Relaxed point defects in CuPt5Co2 (I4/mmm)

Each is one defect in a periodic cell, named by the atoms that it adds and removes. Nearby atoms may have rearranged, and its site needn't be the most stable one. Unless it was free, the lattice is the bulk crystal's, which may come from another functional.

One Co vacancy (Co17Cu9Pt45, net moment 46 μB), relaxed in r2SCAN:
71
Lattice="5.737 5.737 7.6101 5.737 -5.737 7.6101 22.948 0 15.2202" pbc="T T T"
Pt 1.886 0 2.054
Co 3.819 0 3.785
Pt 5.737 0 5.616
Pt 7.633 -3.841 7.622
Pt 7.662 0 7.604
Pt 7.633 3.841 7.622
Pt 9.559 -3.827 9.601
Pt 7.647 -1.915 9.601
Pt 11.474 -1.91 9.61
Pt 9.564 0 9.61
Pt 13.384 0 9.61
Pt 7.647 1.915 9.601
Pt 11.474 1.91 9.61
Pt 9.559 3.827 9.601
Co 11.474 -3.833 11.437
Co 9.545 -1.929 11.398
Co 13.403 -1.929 11.398
Co 11.474 0 11.432
Co 15.307 0 11.437
Co 9.545 1.929 11.398
Co 13.403 1.929 11.398
Co 11.474 3.833 11.437
Pt 13.385 -3.827 13.237
Pt 11.474 -1.909 13.22
Pt 15.301 -1.911 13.237
Pt 13.383 0 13.22
Pt 17.211 0 13.226
Pt 11.474 1.909 13.22
Pt 15.301 1.911 13.237
Pt 13.385 3.827 13.237
Cu 15.302 -3.828 15.214
Pt 17.211 -1.925 15.214
Pt 21.052 -1.896 15.232
Cu 15.289 0 15.233
Cu 19.133 0 15.233
Pt 17.211 1.925 15.214
Pt 21.052 1.896 15.232
Cu 15.302 3.828 15.214
Cu 22.948 0 15.256
Pt 21.038 -3.822 17.211
Pt 19.126 -1.91 17.211
Pt 17.211 0 17.206
Pt 19.126 1.91 17.211
Pt 21.038 3.822 17.211
Pt 22.948 -1.886 17.274
Pt 21.062 0 17.274
Pt 22.948 1.886 17.274
Co 22.948 -3.819 19.005
Co 19.129 0 19.005
Co 22.948 3.819 19.005
Co 21.003 -1.945 19.051
Co 24.893 -1.945 19.051
Co 21.003 1.945 19.051
Co 24.893 1.945 19.051
Pt 24.858 -3.826 20.847
Pt 22.948 -1.885 20.789
Pt 26.774 -1.91 20.847
Pt 21.063 0 20.789
Pt 24.833 0 20.789
Pt 22.948 1.885 20.789
Pt 26.774 1.91 20.847
Pt 24.858 3.826 20.847
Cu 24.857 -1.909 22.824
Cu 28.685 -1.922 22.844
Pt 22.948 0 22.804
Pt 26.76 0 22.824
Cu 24.857 1.909 22.824
Cu 28.685 1.922 22.844
Pt 28.685 0 24.816
Co 30.588 0 26.657
Pt 32.513 0 28.44
